Relaxed point defects in BaIn2Sb4 (Pnma)

Each is one defect in a periodic cell, named by the atoms that it adds and removes. Nearby atoms may have rearranged, and its site needn't be the most stable one. Unless it was free, the lattice is the bulk crystal's, which may come from another functional.

Ba in place of one Sb atom (Ba13In24Sb47, charge +4, atomic moments summing to 0.4 μB), loosely relaxed in r2SCAN+rVV10:
84
Lattice="10.237 0 0 0 13.6101 0 0 0 19.6326" pbc="T T T"
Ba 2.582 1.128 0.541
Ba 2.468 5.669 0.77
Ba 2.477 10.207 0.764
Sb 6.214 1.084 1.332
Sb 6.06 5.505 1.387
Sb 6.021 10.402 1.387
Sb 10.196 7.944 1.949
Sb 0.078 3.319 1.987
Sb 0.095 12.535 1.978
In 8.618 5.65 2.537
In 8.594 10.227 2.53
Sb 5.021 7.957 2.62
In 8.663 1.108 2.666
Sb 4.833 3.137 2.806
Sb 4.779 12.728 2.878
Sb 3.083 5.664 4.329
Sb 3.128 10.21 4.361
In 1.352 7.952 4.486
In 0.578 4.464 4.575
In 0.61 11.412 4.574
Ba 1.799 1.14 4.696
In 6.424 3.279 5.213
In 6.391 7.951 5.184
In 6.442 12.591 5.238
Sb 8.136 5.627 5.388
Sb 8.155 10.257 5.372
Sb 8.286 1.133 5.45
Sb 10.028 7.927 6.972
In 3.606 5.711 7.091
In 3.62 10.174 7.123
Sb 10.026 3.467 7.17
Sb 10.038 12.397 7.173
Sb 5.308 3.55 7.833
Sb 5.229 7.936 7.794
Sb 5.324 12.341 7.857
In 4.022 1.134 8.108
Sb 1.235 1.13 8.299
Sb 1.125 5.741 8.426
Sb 1.124 10.12 8.426
Ba 7.778 1.142 9.032
Ba 7.745 5.736 9.077
Ba 7.751 10.141 9.074
Ba 2.533 3.462 10.807
Ba 2.606 7.934 10.808
Ba 2.536 12.413 10.811
Sb 9.24 12.483 11.243
Sb 9.233 3.418 11.253
Sb 9.248 7.948 11.299
Sb 5.101 1.136 11.621
Sb 5.137 5.68 11.7
Sb 5.136 10.191 11.7
In 6.652 3.407 12.42
In 6.655 12.474 12.4
In 6.672 7.937 12.494
Sb 0.283 1.156 12.641
Sb 0.286 5.696 12.678
Sb 0.282 10.215 12.676
Sb 2.123 3.406 14.234
Sb 2.117 12.464 14.239
In 3.852 1.125 14.291
In 3.887 5.67 14.298
Sb 2.119 7.933 14.251
In 3.882 10.196 14.298
In 8.964 1.125 15.093
In 8.966 5.649 15.124
In 8.96 10.223 15.12
Sb 7.185 12.49 15.142
Sb 7.196 3.386 15.158
Sb 7.242 7.934 15.219
Sb 5.382 1.149 16.78
Sb 5.419 5.711 16.773
Sb 5.407 10.193 16.78
In 1.56 3.43 16.955
In 1.556 7.933 16.971
In 1.562 12.464 16.961
Sb 0.018 1.139 17.668
Sb 10.231 5.675 17.709
Sb 0.007 10.2 17.691
Sb 4.123 3.464 18.174
Sb 4.115 7.946 18.214
Sb 4.128 12.439 18.175
Ba 7.722 3.39 18.634
Ba 7.746 12.471 18.598
Ba 7.691 7.944 18.742

Ba in place of one Sb atom (Ba13In24Sb47, charge -2, atomic moments summing to 0.5 μB), loosely relaxed in r2SCAN+rVV10:
84
Lattice="10.237 0 0 0 13.6101 0 0 0 19.6326" pbc="T T T"
Ba 2.433 1.114 0.93
Ba 2.577 5.66 0.907
Ba 2.543 10.209 0.891
Sb 6.087 1.1 1.345
Sb 6.233 6.177 1.386
Sb 6.214 9.73 1.382
Sb 0.14 7.917 1.895
Sb 10.199 12.45 1.897
Sb 0.013 3.395 2.009
Sb 5.221 3.69 2.429
Sb 5.176 12.136 2.521
In 8.651 1.112 2.608
In 8.758 5.722 2.611
In 8.754 10.124 2.576
Sb 4.566 7.937 3.162
Sb 2.933 5.583 4.397
Sb 2.898 10.304 4.386
Ba 4.562 1.145 4.518
In 1.491 13.047 4.478
In 1.485 2.894 4.621
In 1.267 7.937 4.598
In 6.504 3.702 5.206
In 6.523 12.188 5.251
Sb 8.108 1.142 5.367
Sb 8.329 5.79 5.395
In 6.422 7.942 5.381
Sb 8.354 10.082 5.364
Sb 9.867 3.338 7.028
Sb 9.935 12.495 6.981
In 2.85 1.195 7.12
In 3.549 5.666 7.123
In 3.543 10.197 7.097
Sb 10.045 7.911 7.186
Sb 5.026 3.333 7.714
Sb 4.973 12.562 7.708
Sb 5.078 7.943 7.922
Sb 1.04 5.591 8.464
Sb 1.047 10.255 8.452
Sb 0.6 1.109 8.77
Ba 7.586 10.276 8.819
Ba 7.402 1.12 8.908
Ba 7.575 5.611 8.872
Ba 2.603 3.389 10.696
Ba 2.556 7.934 10.676
Ba 2.585 12.48 10.705
Sb 9.141 3.406 11.231
Sb 9.161 7.963 11.163
Sb 9.146 12.488 11.216
Sb 5.104 5.658 11.745
Sb 5.103 10.224 11.73
Sb 5.113 1.137 11.789
In 6.641 7.948 12.427
In 6.651 12.476 12.547
Sb 0.232 1.152 12.639
In 6.646 3.409 12.568
Sb 0.193 5.691 12.582
Sb 0.206 10.229 12.599
Sb 2.085 3.386 14.21
Sb 2.07 7.941 14.202
Sb 2.091 12.472 14.225
In 3.827 5.675 14.329
In 3.839 10.189 14.324
In 3.849 1.124 14.369
In 8.98 1.131 15.136
In 8.986 5.684 15.112
In 8.978 10.199 15.115
Sb 7.188 7.943 15.164
Sb 7.24 3.409 15.302
Sb 7.225 12.475 15.282
Sb 5.405 1.153 16.847
Sb 5.35 5.675 16.832
Sb 5.349 10.222 16.828
In 1.537 3.369 16.949
In 1.541 7.944 16.954
In 1.536 12.526 16.964
Sb 10.188 1.143 17.739
Sb 0.021 5.638 17.69
Sb 0.021 10.242 17.689
Sb 4.068 3.402 18.225
Sb 4.061 7.949 18.227
Sb 4.066 12.5 18.24
Ba 7.838 7.937 18.543
Ba 7.682 3.486 18.946
Ba 7.669 12.399 18.908

In in place of one Sb atom (Ba12In25Sb47, charge +2), relaxed in r2SCAN+rVV10:
84
Lattice="10.237 0 0 0 13.6101 0 0 0 19.6326" pbc="T T T"
Ba 2.483 5.647 0.833
Ba 2.507 10.206 0.834
Ba 2.519 1.111 0.911
Sb 6.138 1.111 1.419
Sb 6.151 5.612 1.443
Sb 6.132 10.225 1.415
Sb 10.215 3.365 1.933
Sb 10.203 7.939 1.918
Sb 10.224 12.451 1.986
In 8.662 1.099 2.69
In 8.714 5.639 2.669
In 8.653 10.194 2.714
Sb 4.848 3.348 2.828
Sb 4.814 7.911 2.759
Sb 4.832 12.446 2.819
Sb 3.025 5.704 4.36
Sb 2.993 10.228 4.388
In 1.261 3.457 4.496
In 1.255 7.954 4.476
Sb 2.942 1.144 4.619
In 1.187 12.46 4.607
In 6.377 3.315 5.295
In 6.218 7.997 5.286
In 6.313 12.518 5.322
Sb 8.156 1.077 5.443
Sb 8.028 5.678 5.391
Sb 8.047 10.144 5.452
Sb 9.935 3.744 6.912
Sb 9.924 7.982 6.923
In 3.576 5.714 7.089
In 3.541 10.205 7.118
Sb 9.907 12.383 7.1
In 3.694 1.239 7.356
Sb 5.193 3.525 7.916
Sb 5.087 7.963 7.915
Sb 5.084 12.447 7.928
In 0.916 1.238 8.056
Sb 1.053 5.76 8.394
Sb 1.023 10.139 8.408
Ba 7.558 1.127 8.951
Ba 7.641 5.763 9.032
Ba 7.635 10.203 9.009
Ba 2.65 3.423 10.661
Ba 2.62 7.937 10.739
Ba 2.592 12.437 10.672
Sb 9.285 3.352 11.13
Sb 9.233 7.944 11.249
Sb 9.256 12.498 11.19
Sb 5.131 1.111 11.71
Sb 5.167 5.652 11.74
Sb 5.14 10.198 11.749
In 6.715 3.362 12.426
In 6.684 7.932 12.508
In 6.696 12.47 12.461
Sb 0.322 1.131 12.604
Sb 0.298 5.667 12.602
Sb 0.303 10.197 12.637
Sb 2.137 3.379 14.198
Sb 2.126 7.905 14.237
Sb 2.135 12.46 14.214
In 3.901 1.11 14.319
In 3.903 5.63 14.327
In 3.882 10.186 14.335
In 9.018 1.11 15.116
In 9.003 5.646 15.098
In 9.011 10.18 15.116
Sb 7.262 3.373 15.168
Sb 7.256 7.918 15.235
Sb 7.262 12.449 15.194
Sb 5.391 1.144 16.82
Sb 5.397 5.669 16.826
Sb 5.401 10.227 16.824
In 1.562 3.395 16.934
In 1.556 7.923 16.976
In 1.569 12.477 16.951
Sb 0.026 1.13 17.706
Sb 0.007 5.652 17.696
Sb 0.024 10.203 17.699
Sb 4.087 3.39 18.22
Sb 4.109 7.928 18.229
Sb 4.098 12.49 18.225
Ba 7.705 3.384 18.726
Ba 7.722 12.475 18.739
Ba 7.716 7.931 18.768

In in place of one Sb atom (Ba12In25Sb47, charge +4), relaxed in r2SCAN+rVV10:
84
Lattice="10.237 0 0 0 13.6101 0 0 0 19.6326" pbc="T T T"
Ba 2.5 1.107 0.658
Ba 2.417 5.662 0.812
Ba 2.438 10.198 0.8
Sb 6.113 1.12 1.385
Sb 5.959 5.661 1.37
Sb 6.037 10.31 1.412
Sb 10.196 12.524 1.844
Sb 10.208 3.334 1.946
Sb 10.161 7.941 1.934
In 8.569 5.668 2.527
In 8.646 10.262 2.609
In 8.609 1.105 2.695
Sb 4.847 7.998 2.837
Sb 4.78 3.31 2.88
Sb 4.851 12.548 2.865
In 2.85 1.335 4.376
Sb 2.979 5.65 4.396
Sb 2.99 10.224 4.383
In 1.211 7.96 4.517
In 1.104 12.339 4.461
In 0.73 3.964 4.6
In 6.38 3.353 5.326
Sb 8.143 5.64 5.327
In 6.416 7.95 5.299
In 6.405 12.468 5.327
Sb 8.178 10.228 5.386
Sb 8.139 1.123 5.455
Sb 9.975 7.911 7.031
Sb 9.956 12.411 7.023
In 3.557 5.67 7.143
In 3.56 10.193 7.128
In 3.627 1.183 7.183
Sb 9.964 3.352 7.193
Sb 5.122 3.439 7.934
Sb 5.117 7.936 7.851
Sb 5.076 12.476 7.88
Sb 1.073 1.07 8.382
Sb 1.025 10.174 8.403
Sb 1.051 5.676 8.452
Ba 7.579 1.12 9.026
Ba 7.645 5.7 8.988
Ba 7.618 10.18 8.998
Ba 2.629 3.377 10.734
Ba 2.645 7.919 10.739
Ba 2.652 12.426 10.745
Sb 9.258 3.388 11.221
Sb 9.256 7.936 11.222
Sb 9.289 12.463 11.197
Sb 5.159 1.101 11.748
Sb 5.168 5.637 11.719
Sb 5.174 10.18 11.74
In 6.727 12.451 12.448
In 6.7 3.37 12.472
In 6.711 7.904 12.473
Sb 0.311 1.126 12.639
Sb 0.316 5.673 12.621
Sb 0.326 10.182 12.633
Sb 2.144 3.383 14.225
Sb 2.141 12.456 14.235
In 3.906 1.122 14.34
In 3.916 5.643 14.323
Sb 2.171 7.925 14.261
In 3.917 10.211 14.331
In 9 1.105 15.102
In 9.029 5.648 15.104
In 9.02 10.189 15.099
Sb 7.262 3.384 15.209
Sb 7.269 7.903 15.211
Sb 7.25 12.437 15.191
Sb 5.399 1.164 16.838
Sb 5.446 5.689 16.806
Sb 5.432 10.208 16.817
In 1.593 3.419 16.954
In 1.6 7.941 16.995
In 1.594 12.483 16.968
Sb 0.038 1.144 17.678
Sb 0.03 5.674 17.7
Sb 0.042 10.215 17.685
Sb 4.131 3.438 18.229
Sb 4.143 12.449 18.221
Sb 4.165 7.931 18.268
Ba 7.736 3.393 18.702
Ba 7.792 7.968 18.716
Ba 7.744 12.495 18.67

In in place of one Sb atom (Ba12In25Sb47, charge +1, atomic moments summing to 0.5 μB), relaxed in r2SCAN+rVV10:
84
Lattice="10.237 0 0 0 13.6101 0 0 0 19.6326" pbc="T T T"
Ba 2.487 5.652 0.842
Ba 2.5 10.204 0.842
Ba 2.512 1.119 0.936
Sb 6.126 1.115 1.416
Sb 6.117 5.628 1.415
Sb 6.117 10.228 1.411
Sb 10.198 7.934 1.915
Sb 10.21 3.385 1.952
Sb 10.22 12.456 1.983
In 8.659 1.111 2.676
In 8.669 5.653 2.676
In 8.65 10.191 2.702
Sb 4.834 3.362 2.835
Sb 4.792 7.924 2.764
Sb 4.831 12.455 2.837
Sb 2.989 5.685 4.38
Sb 2.974 10.225 4.397
In 1.231 7.95 4.49
In 1.213 3.436 4.555
In 1.187 12.472 4.608
Sb 2.952 1.149 4.658
In 6.376 3.365 5.297
In 6.243 7.974 5.267
In 6.359 12.512 5.314
Sb 8.145 1.123 5.424
Sb 8.02 5.721 5.396
Sb 8.04 10.156 5.428
Sb 9.918 7.946 6.947
Sb 9.927 3.569 7.016
In 3.56 5.703 7.109
In 3.549 10.202 7.127
Sb 9.913 12.383 7.095
In 3.728 1.184 7.409
Sb 5.191 3.513 7.914
Sb 5.094 7.953 7.899
Sb 5.149 12.414 7.925
In 0.985 1.169 8.089
Sb 1.039 5.721 8.402
Sb 1.023 10.156 8.41
Ba 7.585 1.142 8.913
Ba 7.665 5.731 8.989
Ba 7.661 10.186 8.986
Ba 2.646 3.427 10.648
Ba 2.614 12.451 10.648
Ba 2.611 7.938 10.708
Sb 9.277 3.36 11.151
Sb 9.229 7.946 11.242
Sb 9.254 12.513 11.18
Sb 5.138 1.123 11.713
Sb 5.165 5.66 11.735
Sb 5.144 10.205 11.743
In 6.716 3.377 12.432
In 6.686 7.939 12.499
In 6.7 12.479 12.455
Sb 0.33 1.136 12.604
Sb 0.301 5.675 12.598
Sb 0.305 10.22 12.615
Sb 2.14 3.386 14.196
Sb 2.128 7.914 14.22
Sb 2.143 12.463 14.202
In 3.904 1.12 14.314
In 3.903 5.643 14.319
In 3.89 10.189 14.328
In 9.021 1.112 15.112
In 9.004 5.649 15.09
In 9.013 10.188 15.101
Sb 7.262 3.376 15.176
Sb 7.255 7.923 15.23
Sb 7.26 12.459 15.194
Sb 5.393 1.142 16.819
Sb 5.391 5.671 16.824
Sb 5.397 10.22 16.824
In 1.565 3.399 16.934
In 1.572 12.479 16.94
In 1.555 7.931 16.956
Sb 0.029 1.131 17.704
Sb 0.009 5.66 17.686
Sb 0.023 10.208 17.689
Sb 4.086 3.389 18.225
Sb 4.099 7.935 18.219
Sb 4.093 12.492 18.227
Ba 7.709 3.388 18.735
Ba 7.718 12.475 18.739
Ba 7.708 7.939 18.768

In in place of one Sb atom (Ba12In25Sb47, charge +3, atomic moments summing to 0.5 μB), relaxed in r2SCAN+rVV10:
84
Lattice="10.237 0 0 0 13.6101 0 0 0 19.6326" pbc="T T T"
Ba 2.529 1.101 0.686
Ba 2.472 5.646 0.828
Ba 2.479 10.196 0.811
Sb 6.131 1.126 1.387
Sb 6.031 5.646 1.399
Sb 6.085 10.232 1.389
Sb 10.203 12.508 1.84
Sb 10.203 7.925 1.929
Sb 0.015 3.313 1.969
In 8.632 5.648 2.555
In 8.673 10.235 2.601
In 8.628 1.096 2.704
Sb 4.885 7.96 2.834
Sb 4.85 12.51 2.813
Sb 4.784 3.3 2.886
In 3 1.168 4.341
Sb 2.988 5.665 4.406
Sb 3.013 10.23 4.366
In 1.235 7.97 4.519
In 1.117 12.339 4.456
In 0.769 3.952 4.624
In 6.379 3.359 5.341
Sb 8.174 5.625 5.349
In 6.448 7.944 5.307
In 6.379 12.478 5.31
Sb 8.182 10.243 5.375
Sb 8.139 1.116 5.456
Sb 9.99 7.934 7.028
Sb 9.977 12.438 7.024
In 3.567 10.21 7.115
In 3.522 1.228 7.156
Sb 9.961 3.361 7.204
In 3.561 5.682 7.151
Sb 5.12 7.951 7.848
Sb 5.043 12.518 7.846
Sb 5.106 3.44 7.931
Sb 1.04 10.186 8.402
Sb 1.028 1.079 8.474
Sb 1.046 5.686 8.454
Ba 7.555 1.131 9.018
Ba 7.622 5.701 8.993
Ba 7.591 10.213 8.974
Ba 2.625 3.396 10.733
Ba 2.631 7.934 10.735
Ba 2.642 12.437 10.742
Sb 9.233 3.406 11.216
Sb 9.233 7.952 11.217
Sb 9.259 12.464 11.193
Sb 5.154 5.657 11.731
Sb 5.163 10.19 11.738
Sb 5.148 1.118 11.754
In 6.689 3.391 12.475
In 6.697 7.921 12.482
In 6.709 12.464 12.459
Sb 0.285 1.137 12.624
Sb 0.289 5.69 12.627
Sb 0.299 10.191 12.634
Sb 2.116 3.393 14.226
Sb 2.123 12.464 14.235
In 3.879 1.126 14.331
In 3.894 5.647 14.319
Sb 2.145 7.929 14.255
In 3.896 10.208 14.32
In 9.004 1.111 15.105
In 9.021 5.65 15.114
In 9.014 10.188 15.108
Sb 7.258 3.383 15.207
Sb 7.261 7.91 15.215
Sb 7.25 12.445 15.195
Sb 5.401 1.161 16.815
Sb 5.428 5.688 16.8
Sb 5.425 10.205 16.801
In 1.582 3.409 16.958
In 1.583 7.938 16.99
In 1.582 12.483 16.967
Sb 0.026 1.137 17.691
Sb 0.028 5.665 17.711
Sb 0.034 10.215 17.697
Sb 4.125 3.43 18.217
Sb 4.137 12.452 18.205
Sb 4.149 7.93 18.25
Ba 7.721 3.388 18.697
Ba 7.783 7.945 18.702
Ba 7.722 12.49 18.683

Sb in place of one Ba atom (Ba11In24Sb49, charge +1), relaxed in r2SCAN+rVV10:
84
Lattice="10.237 0 0 0 13.6101 0 0 0 19.6326" pbc="T T T"
Ba 2.514 5.742 0.79
Ba 2.497 10.326 0.892
Sb 3.342 2.04 1.027
Sb 6.079 1.048 1.418
Sb 6.151 5.684 1.378
Sb 6.155 10.174 1.427
Sb 0.082 3.346 1.83
Sb 10.227 7.944 1.908
Sb 10.21 12.544 1.851
In 8.743 5.611 2.608
In 8.74 1.189 2.681
In 8.713 10.262 2.656
Sb 4.836 7.972 2.825
Sb 4.838 12.407 2.842
Sb 4.98 3.562 2.94
Sb 3.031 1.089 4.332
Sb 2.989 5.596 4.354
Sb 2.96 10.167 4.405
In 1.21 12.501 4.44
In 1.239 3.325 4.479
In 1.215 7.918 4.489
In 6.368 7.943 5.293
In 6.361 12.372 5.3
Sb 8.127 1.029 5.397
Sb 8.148 5.693 5.355
Sb 8.174 10.154 5.403
In 6.533 3.364 5.574
Sb 10.001 3.329 6.997
Sb 9.999 7.884 7.01
Sb 9.993 12.427 6.983
In 3.602 1.1 7.07
In 3.613 5.617 7.091
In 3.572 10.183 7.143
Sb 5.109 7.902 7.869
Sb 5.118 12.451 7.891
Sb 5.088 3.364 8.009
Sb 1.072 1.082 8.369
Sb 1.082 5.596 8.359
Sb 1.038 10.177 8.413
Ba 7.679 5.658 8.934
Ba 7.638 10.189 8.921
Ba 7.677 1.095 8.965
Ba 2.515 3.357 10.743
Ba 2.554 7.9 10.688
Ba 2.561 12.461 10.724
Sb 9.166 3.393 11.233
Sb 9.169 7.927 11.233
Sb 9.176 12.457 11.238
Sb 5.089 1.124 11.731
Sb 5.073 5.642 11.725
Sb 5.082 10.186 11.727
In 6.627 3.393 12.482
In 6.608 7.909 12.453
In 6.62 12.46 12.453
Sb 0.213 1.124 12.642
Sb 0.243 5.657 12.623
Sb 0.223 10.188 12.655
Sb 2.079 7.931 14.209
Sb 2.051 12.456 14.243
In 3.825 1.101 14.316
Sb 2.091 3.395 14.278
In 3.842 5.666 14.328
In 3.833 10.204 14.32
In 8.969 5.621 15.105
In 8.95 1.15 15.15
Sb 7.166 3.399 15.214
Sb 7.228 7.894 15.185
In 8.958 10.261 15.16
Sb 7.163 12.488 15.196
Sb 5.361 1.077 16.806
Sb 5.46 5.948 16.753
Sb 5.31 10.335 16.828
In 1.521 7.943 16.94
In 1.442 3.364 17.007
In 1.535 12.519 16.993
Sb 10.169 1.109 17.734
Sb 10.199 5.682 17.706
Sb 0 10.215 17.714
Sb 4.036 3.376 18.171
Sb 4.056 8.046 18.215
Sb 4.047 12.54 18.29
Ba 7.64 3.398 18.696
Ba 7.712 7.996 18.747
Ba 7.671 12.458 18.732

Sb in place of one Ba atom (Ba11In24Sb49, charge -1), relaxed in r2SCAN+rVV10:
84
Lattice="10.237 0 0 0 13.6101 0 0 0 19.6326" pbc="T T T"
Sb 3.21 1.689 0.538
Ba 2.549 5.517 0.849
Ba 2.545 10.273 0.871
Sb 5.985 1.138 1.443
Sb 6.127 5.637 1.436
Sb 6.159 10.193 1.463
Sb 10.223 3.336 1.861
Sb 0.009 7.886 1.918
Sb 10.216 12.519 1.852
In 8.696 1.138 2.694
In 8.69 5.594 2.663
In 8.74 10.217 2.654
Sb 4.837 7.914 2.81
Sb 4.799 12.45 2.843
Sb 4.793 3.421 2.972
Sb 3.001 1.14 4.334
Sb 2.966 5.661 4.429
Sb 2.95 10.198 4.397
In 1.209 12.506 4.45
In 1.212 3.38 4.476
In 1.203 7.934 4.518
In 6.36 7.932 5.294
In 6.353 12.423 5.295
Sb 8.074 1.111 5.411
In 6.386 3.448 5.4
Sb 8.164 5.703 5.419
Sb 8.146 10.178 5.398
Sb 9.984 3.359 7.012
Sb 9.946 7.888 7.019
Sb 9.967 12.455 6.978
In 3.569 1.128 7.064
In 3.553 10.21 7.133
In 3.574 5.645 7.16
Sb 5.099 7.941 7.887
Sb 5.101 12.476 7.889
Sb 5.093 3.381 7.97
Sb 1.05 1.102 8.389
Sb 1.03 5.625 8.411
Sb 1.027 10.207 8.4
Ba 7.669 1.121 8.932
Ba 7.646 5.654 8.913
Ba 7.649 10.21 8.907
Ba 2.564 3.363 10.688
Ba 2.564 7.924 10.677
Ba 2.569 12.46 10.698
Sb 9.19 3.391 11.223
Sb 9.18 7.94 11.226
Sb 9.194 12.458 11.237
Sb 5.13 1.115 11.723
Sb 5.108 5.649 11.739
Sb 5.102 10.194 11.736
In 6.66 3.387 12.499
In 6.636 7.924 12.474
In 6.656 12.454 12.492
Sb 0.243 1.112 12.629
Sb 0.283 5.656 12.59
Sb 0.267 10.192 12.641
Sb 2.111 3.404 14.215
Sb 2.113 7.941 14.224
In 3.834 1.097 14.284
In 3.87 5.673 14.333
Sb 2.088 12.435 14.262
In 3.908 10.185 14.373
In 9.007 5.668 15.077
In 9.002 1.085 15.165
Sb 7.259 3.381 15.222
Sb 7.248 7.912 15.212
In 9.023 10.246 15.16
Sb 7.202 12.427 15.233
Sb 5.414 1.122 16.722
Sb 5.549 5.901 16.718
In 1.431 3.386 16.933
Sb 5.273 10.322 16.915
In 1.557 7.947 16.967
In 1.586 12.529 17.029
Sb 10.207 5.694 17.702
Sb 0.03 10.225 17.74
Sb 10.206 1.126 17.775
Sb 4.048 3.362 18.037
Sb 4.094 7.951 18.234
Sb 4.037 12.726 18.426
Ba 7.646 3.429 18.733
Ba 7.69 7.996 18.82
Ba 7.635 12.482 18.77

Sb in place of one Ba atom (Ba11In24Sb49, charge -2, atomic moments summing to 0.5 μB), relaxed in r2SCAN+rVV10:
84
Lattice="10.237 0 0 0 13.6101 0 0 0 19.6326" pbc="T T T"
Sb 2.722 1.399 0.447
Ba 2.551 5.552 0.883
Ba 2.584 10.262 0.882
Sb 6.064 1.154 1.403
Sb 6.159 5.656 1.442
Sb 6.188 10.203 1.465
Sb 0.012 3.368 1.868
Sb 0.035 7.917 1.921
Sb 0.056 12.531 1.857
In 8.659 1.125 2.594
In 8.777 10.248 2.636
In 8.724 5.617 2.662
Sb 4.867 7.915 2.808
Sb 4.852 12.502 2.835
Sb 4.843 3.368 2.893
Sb 3.057 1.147 4.339
In 1.254 3.376 4.447
Sb 3.002 5.67 4.423
Sb 3.001 10.219 4.414
In 1.266 12.513 4.446
In 1.259 7.947 4.514
In 6.422 3.423 5.329
In 6.394 7.947 5.297
In 6.404 12.467 5.296
Sb 8.176 1.13 5.371
Sb 8.179 5.702 5.416
Sb 8.182 10.2 5.387
Sb 10.013 3.365 6.989
Sb 9.992 7.916 7.017
Sb 9.999 12.469 6.97
In 3.6 1.132 7.072
In 3.592 10.216 7.143
In 3.601 5.655 7.151
Sb 5.143 3.391 7.922
Sb 5.132 7.943 7.898
Sb 5.142 12.483 7.895
Sb 1.078 1.113 8.394
Sb 1.058 5.64 8.413
Sb 1.059 10.216 8.411
Ba 7.708 1.122 8.886
Ba 7.685 5.662 8.91
Ba 7.686 10.213 8.896
Ba 2.55 3.373 10.698
Ba 2.544 7.927 10.686
Ba 2.544 12.469 10.729
Sb 9.176 3.386 11.219
Sb 9.16 7.945 11.247
Sb 9.175 12.46 11.233
Sb 5.109 1.121 11.742
Sb 5.09 5.648 11.738
Sb 5.083 10.191 11.728
In 6.651 3.391 12.506
In 6.612 7.925 12.485
In 6.639 12.452 12.492
Sb 0.214 1.117 12.629
Sb 0.271 5.666 12.587
Sb 0.271 10.21 12.638
Sb 2.08 3.397 14.213
Sb 2.086 7.933 14.221
In 3.821 1.107 14.316
In 3.842 5.663 14.336
Sb 2.07 12.441 14.268
In 3.88 10.185 14.371
In 8.979 5.66 15.086
In 8.965 1.073 15.176
Sb 7.226 3.374 15.233
Sb 7.19 7.897 15.233
In 8.977 10.222 15.154
Sb 7.153 12.419 15.238
Sb 5.481 5.851 16.737
Sb 5.358 1.142 16.789
In 1.463 3.407 16.944
Sb 5.29 10.262 16.882
In 1.522 7.95 16.969
In 1.557 12.502 17.03
Sb 10.193 5.694 17.707
Sb 10.226 10.219 17.739
Sb 10.224 1.133 17.775
Sb 4.069 7.938 18.225
Sb 3.973 3.28 18.255
Sb 3.954 12.779 18.489
Ba 7.624 3.438 18.74
Ba 7.67 7.985 18.816
Ba 7.602 12.476 18.766

Sb in place of one In atom (Ba12In23Sb49, charge +2), relaxed in r2SCAN+rVV10:
84
Lattice="10.237 0 0 0 13.6101 0 0 0 19.6326" pbc="T T T"
Ba 2.528 1.12 0.898
Ba 2.519 5.691 0.933
Ba 2.517 10.178 0.932
Sb 6.166 1.112 1.361
Sb 6.157 5.665 1.395
Sb 6.167 10.169 1.405
Sb 0.008 3.394 1.914
Sb 10.229 7.922 1.934
Sb 0.008 12.451 1.926
In 8.701 1.116 2.631
In 8.689 5.649 2.669
In 8.698 10.189 2.688
Sb 4.878 3.395 2.79
Sb 4.868 7.922 2.817
Sb 4.875 12.441 2.793
Sb 3.035 1.119 4.392
Sb 3.054 5.642 4.43
Sb 3.046 10.205 4.432
In 1.281 3.39 4.492
In 1.294 7.922 4.505
In 1.276 12.467 4.504
In 6.385 3.397 5.303
In 6.373 7.938 5.312
In 6.382 12.489 5.305
Sb 8.149 1.135 5.366
Sb 8.131 5.672 5.399
Sb 8.123 10.208 5.412
Sb 9.989 3.381 6.97
Sb 9.983 7.906 6.98
Sb 9.986 12.435 6.981
In 3.597 1.124 7.124
In 3.606 5.647 7.17
In 3.605 10.205 7.17
Sb 5.142 3.37 7.921
Sb 5.138 7.929 7.906
Sb 5.139 12.489 7.924
Sb 1.054 1.12 8.363
Sb 1.039 5.661 8.382
Sb 1.037 10.181 8.384
Ba 7.753 1.13 8.84
Ba 7.674 5.652 8.892
Ba 7.676 10.212 8.906
Ba 2.541 3.414 10.634
Ba 2.602 7.931 10.639
Ba 2.537 12.453 10.62
Sb 9.189 3.397 11.229
Sb 9.213 7.941 11.226
Sb 9.162 12.498 11.245
Sb 5.117 5.657 11.715
Sb 5.122 10.208 11.704
Sb 5.075 1.132 11.867
In 6.674 3.436 12.512
In 6.646 7.936 12.464
In 6.653 12.439 12.532
Sb 0.252 1.142 12.637
Sb 0.221 5.694 12.62
Sb 0.208 10.21 12.615
Sb 2.137 3.405 14.233
Sb 2.114 7.932 14.184
Sb 2.159 12.465 14.203
In 3.923 5.705 14.319
In 3.928 10.145 14.311
Sb 3.871 1.137 14.44
In 8.967 1.124 15.126
In 8.954 5.64 15.122
In 8.944 10.198 15.121
Sb 7.204 7.92 15.204
Sb 7.199 3.378 15.254
Sb 7.203 12.481 15.27
Sb 5.395 5.701 16.829
Sb 5.397 10.18 16.824
In 1.572 7.936 16.919
In 1.526 12.463 16.949
Sb 5.335 1.135 17.033
In 1.531 3.398 16.986
Sb 0.009 1.12 17.698
Sb 0.023 5.679 17.675
Sb 0.022 10.185 17.67
Sb 4.078 7.942 18.225
Sb 4.053 12.422 18.233
Sb 4.058 3.454 18.255
Ba 7.78 3.437 18.802
Ba 7.731 7.928 18.76
Ba 7.773 12.416 18.816
